Relaxed structures: amorphous Sb40S48Te12

A learned potential made each cell by melting and quenching, and DFT then relaxed it at 0 K.

A cell of the glass, with its volume free (48 S, 40 Sb and 12 Te atoms), relaxed in r2SCAN+rVV10:
100
Lattice="14.3807 0 0 0 14.3807 0 0 0 14.3807" pbc="T T T"
S 7.52 1.436 0.017
Sb 3.068 5.277 0.036
Sb 1.247 12.962 0.016
S 13.048 0.683 0.23
S 12.404 8.101 0.23
S 12.346 4.346 0.493
Sb 0.411 8.755 0.515
S 2.915 11.195 0.497
S 3.664 0.33 0.574
S 6.282 9.764 0.742
Sb 4.922 12.592 1.002
S 9.409 7.716 1.339
S 1.254 2.905 1.584
S 8.068 12.976 1.599
Sb 8.645 10.429 1.679
S 2.113 6.444 1.99
S 5.203 3.265 2.202
Te 9.045 4.331 2.53
Sb 13.396 1.143 2.643
Sb 11.823 7.913 2.618
S 5.943 6.765 2.786
Sb 3.363 1.399 2.889
S 14.35 8.837 2.938
Sb 4.879 9.012 2.917
S 11.749 13.571 2.856
Sb 7.286 2.066 3.149
Sb 13.369 11.418 3.104
S 0.982 13.974 3.221
S 11.166 10.256 3.25
Sb 1.445 4.554 3.476
Sb 8.358 6.918 3.457
S 13.473 4.998 3.76
S 5.218 14.258 3.751
S 6.621 10.353 4.056
S 10.002 1.417 4.522
Sb 11.246 13.766 5.314
S 6.704 2.734 5.502
S 4.027 8.405 5.497
S 13.594 11.63 5.539
Sb 0.676 13.815 5.741
S 13.109 0.942 5.804
Sb 4.713 5.996 5.8
Sb 1.341 8.543 5.798
S 12.978 7.648 6.006
Te 2.588 1.987 6.092
Te 3.436 11.956 6.133
Sb 4.768 0.241 6.177
S 1.658 6.122 6.155
S 7.078 6.517 6.191
Sb 13.641 5.268 6.343
Sb 5.89 10.551 6.41
Te 7.701 12.857 6.485
Sb 8.818 2.005 6.643
Te 10.259 4.448 6.715
S 4.327 6.213 8.218
S 1.412 8.845 8.269
Te 9.859 8.126 8.377
Sb 12.899 8.541 8.417
Sb 6.629 7.168 8.548
S 10.873 14.192 8.473
Sb 10.195 11.705 8.684
S 0.308 0.681 8.986
S 13.282 11.775 9.088
Sb 6.507 13.371 9.058
Sb 3.998 3.259 9.338
Sb 1.943 11.111 9.258
S 1.555 3.889 9.41
Te 13.374 6.044 9.414
Te 6.966 1.716 9.512
Sb 9.883 5.184 9.487
S 7.421 5.131 9.618
S 4.343 10.424 9.629
Sb 12.748 14.015 10.034
S 8.331 12.183 10.238
S 3.677 1.029 10.46
Sb 2.156 5.934 10.672
Te 9.546 2.34 10.869
Sb 10.031 9.527 10.92
Sb 1.394 1.245 11.159
Te 12.37 3.106 11.346
S 12.396 8.898 11.33
S 1.219 9.933 11.344
S 4.223 4.688 11.363
Te 6.836 8.611 11.585
Sb 13.452 11.124 11.605
S 1.55 13.184 11.908
Sb 4.579 10.204 12.046
S 9.788 5.975 12.604
Te 5.852 12.815 12.632
Sb 12.214 5.719 12.798
S 1.1 5.682 12.975
S 6.853 4.566 13.135
Sb 9.119 3.696 13.591
Sb 8.658 13.067 13.648
Sb 13.979 2.849 13.781
S 4.108 7.445 13.81
S 9.618 10.78 13.813
Sb 5.507 2.642 14.024
Sb 6.582 7.35 14.122
S 13.908 11.054 14.357

A cell of the glass, with its volume free (48 S, 40 Sb and 12 Te atoms), relaxed in r2SCAN+rVV10:
100
Lattice="14.338 0 0 0 14.338 0 0 0 14.338" pbc="T T T"
S 0.649 3.521 0.158
Te 4.246 1.414 0.341
Sb 0.469 13.941 0.339
Sb 11.919 4.245 0.593
S 10.283 10.504 0.694
Sb 6.453 9.033 1.028
S 4.152 4.718 1.2
S 4.095 8.384 1.203
S 13.168 12.354 1.217
Sb 11.97 8.851 1.262
S 9.655 4.163 1.696
Sb 1.785 5.167 1.749
Sb 2.51 11.132 1.707
S 4.836 12.006 1.832
S 12.452 1.694 1.925
Sb 9.917 1.42 2.323
Sb 8.007 12.567 2.52
S 12.938 5.236 2.606
S 7.094 0.44 2.933
S 1.346 2.613 3.038
Te 9.6 7.847 2.981
S 1.656 13.106 3.013
S 10.399 13.194 3.142
S 4.501 2.11 3.822
Sb 13.359 2.952 3.837
S 12.426 10.472 3.877
Sb 4.002 13.273 3.911
Sb 10.055 5.188 3.965
S 1.222 8.082 3.983
S 7.644 4.673 4.06
Sb 5.778 9.908 4.555
S 3.369 5.343 4.691
S 7.738 11.463 4.699
S 10.056 2.025 4.759
S 3.614 11.048 4.989
Sb 6.441 1.78 5.327
Sb 2.727 3.022 5.258
Sb 10.688 9.298 5.255
Sb 14.08 9.449 5.402
Sb 10.492 14.038 5.52
Te 13.256 14.194 5.482
S 6.511 7.223 5.666
Sb 1.464 6.38 5.809
S 12.412 7.704 6.02
S 2.311 0.025 6.227
Sb 7.317 5.072 6.506
Te 6.13 13.613 6.696
S 9.617 5.858 6.985
S 4.814 2.719 7.209
S 12.927 3.865 7.222
Sb 1.415 12.201 7.166
S 2.796 7.859 7.313
Sb 6.111 8.961 7.357
S 8.54 9.1 7.844
S 11.527 11.186 7.77
Sb 4.006 0.515 8.037
Sb 10.549 3.739 8.046
S 1.99 4.381 8.143
Sb 9.085 11.477 8.173
Sb 13.672 0.953 8.39
S 3.442 11.534 8.507
Te 0.278 9.368 9.109
S 0.382 13.163 9.197
Sb 14.105 4.587 9.275
Sb 2.768 6.447 9.379
Te 5.533 5.979 9.465
Te 11.15 0.422 9.645
S 8.004 3.301 9.597
Te 6.197 11.839 10.017
Sb 12.433 10.895 10.079
S 11.154 4.774 10.168
Sb 5.645 3.252 10.392
S 14.323 2.497 10.532
S 11.056 8.862 10.519
Sb 2.195 10.936 10.579
Te 8.812 11.504 10.983
S 3.577 8.914 11.112
S 3.395 0.157 11.172
Sb 8.868 4.869 11.327
Sb 6.06 9.305 11.291
Sb 12.795 7.643 11.708
S 2.974 4.098 11.847
Te 7.172 0.502 11.927
Sb 11.965 1.239 12.326
S 13.745 13.771 12.36
Sb 2.278 1.801 12.645
S 6.29 4.29 12.565
Sb 0.805 5.066 12.582
S 9.574 3.131 12.892
Sb 4.807 13.541 12.967
Te 13.883 9.734 13.23
S 6.212 10.534 13.403
Sb 11.762 12.033 13.535
Te 10.889 6.844 13.764
S 10.44 14.261 13.797
Sb 7.246 2.43 13.912
Sb 4.455 6.536 13.881
S 2.106 12.26 13.851
S 1.528 6.847 14.065
S 6.962 6.941 14.243

A cell of the glass, with its volume free (48 S, 40 Sb and 12 Te atoms), relaxed in r2SCAN+rVV10:
100
Lattice="14.3408 0 0 0 14.3408 0 0 0 14.3408" pbc="T T T"
Te 0.787 0.449 0.023
S 11.435 12.659 0.191
Sb 8.748 13.19 0.529
Te 5.007 6.527 0.605
Te 0.419 10.564 0.625
Te 1.759 4.156 1.044
Sb 11.383 10.033 0.984
Sb 12.646 3.013 1.129
Sb 2.635 8.736 1.221
S 6.441 14.093 1.274
Sb 13.694 6.717 1.431
S 11.402 7.479 1.699
Te 8.573 9.878 1.836
Sb 4.422 4.121 2.074
S 3.2 13.251 2.194
Sb 5.424 12.143 2.355
S 10.565 3.288 2.462
Sb 11.976 13.555 2.675
S 9.549 14.002 2.75
S 13.58 5.075 3.3
Sb 8.006 7.052 3.293
S 11.967 11.152 3.259
Sb 0.51 11.192 3.396
S 0.992 0.984 3.599
Sb 11.186 5.321 3.818
S 3.247 5.542 3.929
Sb 6.784 0.882 4.047
S 6.074 8.326 4.037
S 2.979 10.366 3.952
S 14.295 8.799 4.081
S 4.406 1.817 4.205
Sb 2.979 14.1 4.483
S 5.913 13.008 4.636
S 7.03 5.07 4.697
Te 9.977 8.189 5.06
S 12.465 13.546 5.322
Sb 13.631 1.337 5.378
Sb 2.386 3.804 5.512
Sb 1.875 9.002 5.64
Sb 5.396 6.558 5.715
S 11.953 4.365 5.99
Sb 9.728 2.275 6.148
S 8.158 11.342 6.295
Sb 12.733 10.083 6.376
S 7.622 0.959 6.465
S 0.716 11.018 6.585
S 1.153 5.489 6.867
Te 4.713 3.5 7.196
S 0.925 1.21 7.255
Sb 10.665 5.668 7.64
Sb 9.148 9.487 7.568
S 11.226 1.086 7.74
S 13.14 8.008 7.743
S 4.663 9.905 7.668
S 8.956 3.805 7.921
Te 7.229 7.228 7.999
Sb 8.001 12.868 8.215
Te 5.242 13.746 8.167
Te 11.631 11.39 8.698
Sb 3.248 11.618 8.8
Sb 0.782 4.204 8.957
Sb 14.109 14.209 9.059
Sb 2.507 7.418 9.241
S 12.157 4.598 9.357
Te 3.67 4.345 9.582
Sb 6.027 9.29 9.656
S 7.995 10.825 9.732
Sb 10.889 2.496 9.756
S 1.471 9.636 9.786
S 10.346 7.794 9.945
Sb 12.552 8.984 9.942
S 1.909 0.043 10.338
S 6.883 2.423 10.433
S 0.662 6.246 10.393
S 13.205 1.627 10.558
Sb 5.233 0.655 10.914
S 4.445 11.422 10.962
S 4.055 7.697 11.315
S 10.265 13.69 11.254
S 13.57 12.275 11.53
S 8.983 4.873 11.67
S 6.889 13.495 11.902
Sb 2.806 9.857 12.124
Sb 6.489 4.101 12.237
Sb 1.449 12.916 12.33
Sb 9.947 7.529 12.364
S 7.536 7.893 12.505
Sb 8.681 0.729 12.606
S 10.192 10.091 12.624
Sb 12.272 14.17 12.591
Sb 1.839 2.639 12.961
Sb 3.054 5.921 12.987
Sb 7.858 10.227 13.399
S 1.456 7.681 13.514
S 11.08 2.377 13.579
Te 4.508 2.119 13.677
Sb 9.644 4.418 14.013
S 13.02 5.017 14.056
S 7.511 3.217 14.336
S 4.306 10.01 14.293

A cell of the glass, with its volume free (48 S, 40 Sb and 12 Te atoms), relaxed in r2SCAN+rVV10:
100
Lattice="14.3308 0 0 0 14.3308 0 0 0 14.3308" pbc="T T T"
S 9.228 0.925 0.106
S 2.096 6.661 0.22
Sb 0.831 4.338 0.276
S 9.632 5.014 0.34
Sb 9.811 9.759 0.595
S 1.801 10.404 0.648
S 5.023 8.494 0.675
Sb 0.17 8.361 0.759
S 13.197 5.754 1.072
S 11.929 9.901 2.038
Te 12.033 13.832 1.979
S 8.555 8.114 2.051
Sb 10.29 6.367 2.274
Sb 4.056 3.461 2.496
S 5.323 5.455 2.452
Sb 9.284 0.694 2.557
Te 8.216 12.397 2.594
Te 2.207 13.949 2.605
S 6.754 1.778 2.662
S 11.634 3.191 2.784
Sb 5.589 13.699 2.804
Sb 2.233 11.104 2.935
S 4.86 11.054 2.933
Sb 13.568 1.657 3.116
S 1.872 4.635 3.077
S 0.473 8 3.167
Sb 2.754 6.928 3.387
Sb 11.389 11.597 3.745
S 8.97 5.118 4.002
S 5.788 8.179 4.564
Te 14.031 11.937 4.792
Sb 10.868 3.903 4.986
Sb 5.989 2.1 5.151
Sb 5.694 10.57 5.222
S 12.343 5.987 5.324
S 5.548 13.995 5.3
S 13.203 1.337 5.519
Sb 0.163 4.683 5.809
S 8.349 2.175 5.9
S 9.842 13.154 6.003
S 2.435 2.42 6.09
Sb 14.043 9.449 6.12
Te 2.088 6.699 6.223
Sb 1.088 0.302 6.265
S 3.438 10.385 6.285
S 5.41 5.213 6.359
Sb 6.941 7.171 6.444
Sb 10.257 8.028 6.389
S 11.649 10.032 6.399
S 8.441 9.754 6.735
Sb 8.49 0.272 7.455
Sb 11.571 13.217 7.775
S 5.584 2.105 8.039
Sb 11.147 4.977 8.219
S 3.259 13.901 8.248
Sb 3.128 2.016 8.448
S 0.022 0.679 8.497
S 10.594 1.058 8.521
Te 13.914 4.436 8.63
S 5.848 8.13 8.587
Sb 4.012 10.016 8.646
Te 0.458 10.519 8.642
S 6.042 11.606 8.565
Sb 5.597 4.522 8.677
S 8.027 4.881 8.683
S 10.795 7.41 8.712
Sb 0.048 7.572 9.095
Sb 7.73 9.924 9.104
S 10.14 11.895 9.386
Te 2.651 6.849 9.884
Sb 1.378 13.572 10.011
S 10.902 4.181 10.517
Sb 8.562 4.71 11.085
Te 7.707 2.052 11.187
S 13.021 13.742 11.18
S 2.341 1.165 11.297
S 13.364 7.355 11.299
Sb 10.072 13.414 11.353
Sb 5.913 13.459 11.446
Sb 11.987 9.416 11.541
S 7.905 12.096 11.895
Sb 13.729 2.248 11.967
S 0.363 4.564 12.206
Te 4.134 11.385 12.233
S 14.11 10.362 12.321
S 4.98 6.017 12.401
Te 7.728 8.683 12.46
Sb 3.335 7.768 12.614
S 10.949 11.913 13.162
Sb 13.367 12.516 13.255
Sb 11.839 5.182 13.383
S 11.828 2.711 13.509
S 11.238 8.212 13.599
Sb 2.567 0.438 13.789
S 5.722 14.306 13.794
Sb 7.109 2.056 13.985
Te 3.694 3.09 13.974
Sb 6.22 10.462 14.02
S 0.245 1.29 14.113
Sb 6.581 6.71 14.3

A cell of the glass, with its volume free (48 S, 40 Sb and 12 Te atoms), relaxed in r2SCAN+rVV10:
100
Lattice="14.3672 0 0 0 14.3672 0 0 0 14.3672" pbc="T T T"
S 4.186 2.328 0.025
Sb 4.58 4.921 0.159
S 12.457 7.637 0.341
Sb 6.879 8.666 0.642
S 10.296 3.498 0.846
Sb 5.088 13.167 0.844
Te 3.383 10.879 0.896
S 11.087 0.18 1.463
Sb 9.726 11.319 1.539
S 0.526 13.626 1.538
Sb 8.214 5.425 1.601
Sb 13.7 9.375 1.605
Sb 1.54 2.375 1.706
Te 1.621 5.202 1.877
Te 7.461 1.001 2.018
S 9.194 8.983 2.11
S 12.156 11.221 2.066
S 6.232 6.898 2.201
S 6.639 11.708 2.191
S 13.615 2.5 2.689
Sb 9.996 2.033 2.793
S 4.096 14.329 2.799
Sb 13.5 0.133 3.35
Sb 12.427 6.034 3.345
Sb 4.633 9.743 3.329
Sb 2.208 12.816 3.306
Sb 5.444 3.298 3.729
S 7.725 4.213 3.84
S 13.269 8.242 3.852
S 9.635 12.135 3.906
Sb 7.464 13.249 4
S 10.102 6.412 4.208
S 2.575 8.672 4.226
Sb 10.261 8.891 4.513
S 1.249 0.326 4.75
S 4.398 11.491 5.047
S 4.524 5.063 5.347
S 13.546 5.404 5.483
S 0.648 11.249 5.559
Sb 6.825 7.184 5.744
S 8.093 9.318 5.723
Te 9.893 0.473 5.832
Te 5.637 1.384 5.772
Sb 12.374 3.318 5.941
Sb 2.33 4.118 6.182
S 11.929 11.567 6.247
Sb 2.755 10.02 6.265
Sb 8.018 2.388 6.861
S 11.187 8.02 7.026
Sb 0.494 13.229 7.091
S 5.231 8.46 7.177
S 14.148 2.382 7.365
Te 1.714 6.585 7.467
S 2.912 13.475 7.524
Sb 10.078 12.51 7.569
S 8.025 6.207 7.683
Sb 13.007 9.884 7.719
S 11.065 4.238 7.827
S 3.168 3.158 8.281
Sb 5.318 4.312 8.263
Sb 9.168 8.29 8.408
S 7.493 0.978 8.816
Sb 4.107 7.009 8.842
Sb 12.572 5.958 8.874
S 11.535 13.946 8.869
S 0.359 11.539 9.076
S 5.19 11.707 9.444
Sb 12.797 2.38 9.519
S 11.537 10.382 9.724
Sb 3.903 13.813 9.781
S 0.351 1.009 10.439
Sb 12.807 12.43 10.428
S 13.7 4.437 10.484
Te 10.304 6.573 10.507
S 6.836 8.953 10.512
S 5.621 3.653 10.706
Sb 7.757 2.454 10.767
Sb 7.761 12.973 11.093
S 0.209 7.511 11.17
Sb 5.056 10.377 11.519
Sb 6.941 6.847 11.809
Te 2.955 5.09 12.038
S 6.831 0.633 12.149
Sb 1.582 9.252 12.118
Te 2.572 13.119 12.184
Sb 2.936 2.175 12.325
S 11.927 1.902 12.441
Sb 12.177 8.687 12.381
Te 10.301 12.817 12.466
Sb 13.895 0.385 12.678
Te 9.651 10.082 12.888
S 6.62 11.742 12.889
Te 13.865 10.901 13.136
S 5.135 7.53 13.296
Sb 0.591 5.971 13.536
S 0.742 2.446 13.615
S 8.605 7.459 13.611
Sb 10.022 1.28 13.89
S 6.983 4.155 14.21
S 1.853 7.957 14.24

A cell of the glass, with its volume free (48 S, 40 Sb and 12 Te atoms), relaxed in r2SCAN+rVV10:
100
Lattice="14.2554 0 0 0 14.2554 0 0 0 14.2554" pbc="T T T"
S 13.779 4.385 0.094
Sb 4.395 7.889 0.134
S 2.984 0.249 0.295
Te 6.973 5.723 0.279
Sb 11.722 6.387 0.454
Sb 11.405 10.982 0.578
Te 10.004 2.889 0.66
Sb 1.308 2.052 0.768
Sb 7.017 11.146 0.8
S 10.053 8.232 0.97
S 2.234 6.243 1.124
Sb 5.615 0.186 1.38
S 8.134 13.824 1.496
Sb 0.78 8.325 1.649
Sb 6.699 3.371 1.751
Sb 1.733 12.85 1.788
S 0.007 0.261 1.995
S 13.571 10.859 2.1
S 4.274 3.818 2.469
Sb 8.799 6.652 2.518
S 7.044 8.337 2.655
S 10.135 11.495 2.716
Sb 10.998 13.845 3.079
Te 3.591 9.28 3.31
S 12.379 2.725 3.548
Te 13.201 7.105 3.574
Sb 9.981 3.231 3.873
Sb 5.079 6.637 4.136
Te 3.138 13.634 4.221
S 1.437 2.739 4.337
Sb 12.472 10.603 4.31
S 7.209 5.01 4.611
Sb 7.996 9.62 4.705
S 12.654 13.028 4.712
Sb 3.868 3.184 4.847
S 6.273 11.876 4.822
S 9.748 7.694 4.913
Te 9.139 0.707 5.026
Sb 13.093 4.203 5.411
Sb 3.989 11.15 5.37
Sb 1.011 7.95 5.456
S 0.469 10.384 5.573
S 3.472 5.469 5.685
Sb 0.853 0.9 5.913
S 10.691 4.389 6.097
Sb 8.397 6.214 6.375
Te 6.09 8.206 6.359
S 5.807 0.731 7.041
S 9.095 10.568 6.996
Sb 7.545 12.673 7.11
S 13.703 6.949 7.157
S 13.424 2.445 7.285
S 2.476 1.772 7.555
Sb 11.158 1.368 7.767
S 11.81 13.259 7.791
S 8.036 3.338 7.918
S 2.586 8.731 7.966
Sb 3.81 13.953 8.002
Sb 1.493 10.965 8.343
S 5.676 11.504 8.315
S 10.417 7.776 8.968
Sb 0.684 7.609 9.131
Sb 6.541 1.912 9.301
Te 4.286 4.065 9.292
S 13.798 9.865 9.341
Sb 10.003 10.24 9.305
S 0.385 13.582 9.71
Sb 9 4.498 9.918
Te 8.5 13.552 9.959
S 11.563 1.359 10.311
S 7.303 6.246 10.323
S 7.79 9.665 10.28
Sb 12.197 13.238 10.255
S 0.128 4.331 10.688
S 2.76 11.028 10.684
Sb 6.361 11.896 10.682
Te 4.309 0.127 10.8
Sb 2.114 2.724 10.861
Sb 11.97 7.565 10.879
S 7.873 3.006 11.46
Sb 5.74 4.86 11.669
Te 3.984 7.221 11.663
Sb 1.611 13.072 11.807
S 11.107 9.569 11.908
Sb 1.244 9.535 12.106
Sb 12.842 3.216 12.364
S 10.885 5.882 12.369
Sb 8.612 8.84 12.591
S 0.238 1.342 12.832
S 14.143 11.435 12.826
S 2.93 3.688 13.027
Sb 1.376 5.676 13.1
S 6.101 9.532 13.326
S 8.882 11.203 13.403
Sb 8.976 0.602 13.654
Te 11.61 13.688 13.848
S 6.027 2.009 14.043
S 13.436 8.003 13.959
S 5.372 12.642 13.997
S 2.625 9.788 14.116
